Relaxed crystal structures

CsBr (Fm-3m), relaxed in r2SCAN+rVV10:
{"group": "Fm-3m", "cell": {"a": 7.223}, "sites": [["Cs", "4a", 0, 0, 0], ["Br", "4b", 0.5, 0.5, 0.5]]}

CsAgI2 (Cmcm), relaxed in r2SCAN+rVV10:
{"group": "Cmcm", "cell": {"a": 4.809, "b": 20.981, "c": 6.313}, "sites": [["Cs", "4c", 0, 0.0839, 0.25], ["Ag", "4c", 0, 0.2979, 0.25], ["I", "4c", 0, 0.4308, 0.25], ["I", "4c", 0, 0.7243, 0.25]]}

CsAgIBr (Cmcm), relaxed in r2SCAN+rVV10:
{"group": "Cmcm", "cell": {"a": 4.696, "b": 20.504, "c": 6.045}, "sites": [["Cs", "4c", 0, 0.0948, 0.25], ["Ag", "4c", 0, 0.2963, 0.25], ["I", "4c", 0, 0.4306, 0.25], ["Br", "4c", 0, 0.7294, 0.25]]}

CsAgICl (Cmc21), relaxed in r2SCAN+rVV10:
{"group": "Cmc2_1", "cell": {"a": 4.552, "b": 20.166, "c": 5.99}, "sites": [["Cs", "4a", 0, 0.1002, 0.25], ["Ag", "4a", 0, 0.2941, 0.2653], ["I", "4a", 0, 0.43, 0.2484], ["Cl", "4a", 0, 0.2683, 0.7411]]}

CsAgICl (Cmc21), relaxed in r2SCAN:
{"group": "Cmc2_1", "cell": {"a": 4.56, "b": 20.396, "c": 6.209}, "sites": [["Cs", "4a", 0, 0.0992, 0.25], ["Ag", "4a", 0, 0.294, 0.2841], ["I", "4a", 0, 0.4286, 0.246], ["Cl", "4a", 0, 0.2675, 0.7224]]}

Cs2AgAuI4 (Cm), relaxed in r2SCAN+rVV10:
{"group": "Cm", "cell": {"a": 19.307, "b": 4.978, "c": 7.01, "beta": 89.58}, "sites": [["Cs", "2a", 0.0839, 0, 0.25], ["Au", "2a", 0.3197, 0, 0.3739], ["I", "2a", 0.4264, 0, 0.1506], ["I", "2a", 0.7306, 0, 0.1577], ["Cs", "2a", 0.8825, 0, 0.7447], ["Ag", "2a", 0.6685, 0, 0.8084], ["I", "2a", 0.5373, 0, 0.6683], ["I", "2a", 0.2302, 0, 0.6529]]}

Cs4Ag3AuI8 (Pm), relaxed in r2SCAN+rVV10:
{"group": "Pm", "cell": {"a": 20.624, "b": 4.819, "c": 6.478, "beta": 91.32}, "sites": [["Cs", "1a", 0.1, 0, 0.25], ["Cs", "1b", 0.4213, 0.5, 0.6884], ["Cs", "1b", 0.5935, 0.5, 0.2148], ["Cs", "1a", 0.9244, 0, 0.7328], ["Au", "1a", 0.3268, 0, 0.3587], ["Ag", "1b", 0.2077, 0.5, 0.8087], ["Ag", "1b", 0.8079, 0.5, 0.2697], ["Ag", "1a", 0.7089, 0, 0.7631], ["I", "1a", 0.4393, 0, 0.1724], ["I", "1a", 0.2772, 0, 0.7399], ["I", "1b", 0.2441, 0.5, 0.2402], ["I", "1b", 0.0755, 0.5, 0.7371], ["I", "1b", 0.9411, 0.5, 0.2291], ["I", "1b", 0.7807, 0.5, 0.7218], ["I", "1a", 0.5747, 0, 0.7079], ["I", "1a", 0.7349, 0, 0.2194]]}

Cs4Ag3AuI8 (P1), relaxed in r2SCAN+rVV10:
{"group": "P1", "cell": {"a": 10.516, "b": 9.76, "c": 6.526, "alpha": 89.96, "beta": 91.48, "gamma": 76.63}, "sites": [["Cs", "1a", 0.2, 0.95, 0.25], ["Cs", "1a", 0.2068, 0.4397, 0.2521], ["Cs", "1a", 0.847, 0.0457, 0.7315], ["Cs", "1a", 0.8516, 0.5206, 0.7311], ["Au", "1a", 0.6895, 0.8212, 0.4114], ["Ag", "1a", 0.6159, 0.3452, 0.2729], ["Ag", "1a", 0.4262, 0.1454, 0.8083], ["Ag", "1a", 0.4137, 0.6342, 0.8059], ["I", "1a", 0.8909, 0.7713, 0.1807], ["I", "1a", 0.8871, 0.2752, 0.2315], ["I", "1a", 0.5531, 0.8542, 0.7438], ["I", "1a", 0.5594, 0.3585, 0.7278], ["I", "1a", 0.4937, 0.1165, 0.2399], ["I", "1a", 0.4845, 0.631, 0.2365], ["I", "1a", 0.1583, 0.2044, 0.7384], ["I", "1a", 0.1472, 0.7101, 0.727]]}

CsAgI2 (Cmc21), relaxed in r2SCAN:
{"group": "Cmc2_1", "cell": {"a": 4.844, "b": 20.993, "c": 6.647}, "sites": [["Cs", "4a", 0, 0.0845, 0.25], ["Ag", "4a", 0, 0.2986, 0.2974], ["I", "4a", 0, 0.4304, 0.2415], ["I", "4a", 0, 0.272, 0.734]]}

Cs3LiAuI5 (Cm), relaxed in r2SCAN+rVV10:
{"group": "Cm", "cell": {"a": 27.897, "b": 4.685, "c": 6.564, "beta": 106.13}, "sites": [["Cs", "2a", 0.064, 0, 0.31], ["Cs", "2a", 0.8205, 0, -0.0021], ["Cs", "2a", 0.943, 0, 0.6625], ["Li", "2a", 0.6561, 0, 0.956], ["Au", "2a", 0.241, 0, 0.5893], ["I", "2a", 0.5562, 0, 0.7902], ["I", "2a", 0.6759, 0, 0.3882], ["I", "2a", 0.2061, 0, 0.9326], ["I", "2a", 0.3271, 0, 0.4946], ["I", "2a", 0.4404, 0, 0.1583]]}

Cs3LiAuI5 (P1), relaxed in r2SCAN+rVV10:
{"group": "P1", "cell": {"a": 7.976, "b": 8.019, "c": 14.177, "alpha": 74.12, "beta": 85.48, "gamma": 71.64}, "sites": [["Cs", "1a", 0, 0, 0], ["Cs", "1a", 0.0117, 0.7698, 0.466], ["Cs", "1a", 0.2624, 0.1433, 0.2231], ["Cs", "1a", 0.5112, 0.5011, 0.9832], ["Cs", "1a", 0.532, 0.2636, 0.4831], ["Cs", "1a", 0.7591, 0.6355, 0.2226], ["Li", "1a", 0.5311, 0.1412, 0.7972], ["Li", "1a", 0.9843, 0.5313, 0.8009], ["Au", "1a", 0.3669, 0.8228, 0.6196], ["Au", "1a", 0.9986, 0.0679, 0.6234], ["I", "1a", 0.0111, 0.5009, 0.9974], ["I", "1a", 0.0368, 0.2912, 0.4533], ["I", "1a", 0.2637, 0.6327, 0.232], ["I", "1a", 0.2718, 0.4441, 0.6901], ["I", "1a", 0.2779, 0.9163, 0.7825], ["I", "1a", 0.5083, 0.0021, 0], ["I", "1a", 0.5113, 0.7826, 0.4523], ["I", "1a", 0.7605, 0.1372, 0.2342], ["I", "1a", 0.7758, 0.3439, 0.7694], ["I", "1a", 0.7762, 0.88, 0.7037]]}

Cs3AgAuI5 (Cc), relaxed in r2SCAN:
{"group": "Cc", "cell": {"a": 8.426, "b": 26.821, "c": 8.55, "beta": 109.83}, "sites": [["Cs", "4a", 0.8847, 0.1268, 0.6099], ["Cs", "4a", 0.39, 0.125, 0.11], ["Cs", "4a", 0.1328, 0.2502, 0.3651], ["Ag", "4a", 0.3462, 0.035, 0.6197], ["Au", "4a", 0.8104, 0.0652, 0.2011], ["I", "4a", 0.923, 0.1398, 0.0787], ["I", "4a", 0.3999, 0.1379, 0.5946], ["I", "4a", 0.6576, 0.0074, 0.3459], ["I", "4a", 0.1531, 0.0157, 0.8308], ["I", "4a", 0.6431, 0.25, 0.3503]]}

Cs3AgAuI5 (Cc), relaxed in r2SCAN+rVV10:
{"group": "Cc", "cell": {"a": 8.074, "b": 26.958, "c": 8.165, "beta": 109.12}, "sites": [["Cs", "4a", 0.887, 0.1315, 0.61], ["Cs", "4a", 0.3975, 0.1254, 0.1066], ["Cs", "4a", 0.1389, 0.2505, 0.3642], ["Ag", "4a", 0.341, 0.0348, 0.6246], ["Au", "4a", 0.8219, 0.0572, 0.2231], ["I", "4a", 0.9155, 0.1374, 0.0969], ["I", "4a", 0.3913, 0.1372, 0.6047], ["I", "4a", 0.6326, 0.0114, 0.3835], ["I", "4a", 0.1239, 0.0185, 0.8406], ["I", "4a", 0.6391, 0.2501, 0.3609]]}

Cs3AgAuI5 (Pnma), relaxed in r2SCAN+rVV10:
{"group": "Pnma", "cell": {"a": 10.158, "b": 11.758, "c": 14.601}, "sites": [["Cs", "4c", 0.5729, 0.25, 0.5535], ["Cs", "8d", 0.0519, 0.5134, 0.6741], ["Ag", "4c", 0.2043, 0.25, 0.5488], ["Au", "4c", 0.2597, 0.25, 0.3604], ["I", "8d", 0.3079, 0.4535, 0.4438], ["I", "4c", 0.1408, 0.25, 0.1964], ["I", "4c", 0.9391, 0.25, 0.5083], ["I", "4c", 0.2951, 0.25, 0.7258]]}

Cs3AgAuI5 (Pnma), relaxed in r2SCAN+rVV10:
{"group": "Pnma", "cell": {"a": 10.005, "b": 12.26, "c": 14.251}, "sites": [["Cs", "4c", 0.5579, 0.25, 0.541], ["Cs", "8d", 0.06, 0.5203, 0.6885], ["Au", "4c", 0.1467, 0.25, 0.6022], ["Ag", "4c", 0.2237, 0.25, 0.4026], ["I", "8d", 0.296, 0.4616, 0.4501], ["I", "4c", 0.1593, 0.25, 0.2088], ["I", "4c", 0.9397, 0.25, 0.4932], ["I", "4c", 0.3103, 0.25, 0.7422]]}
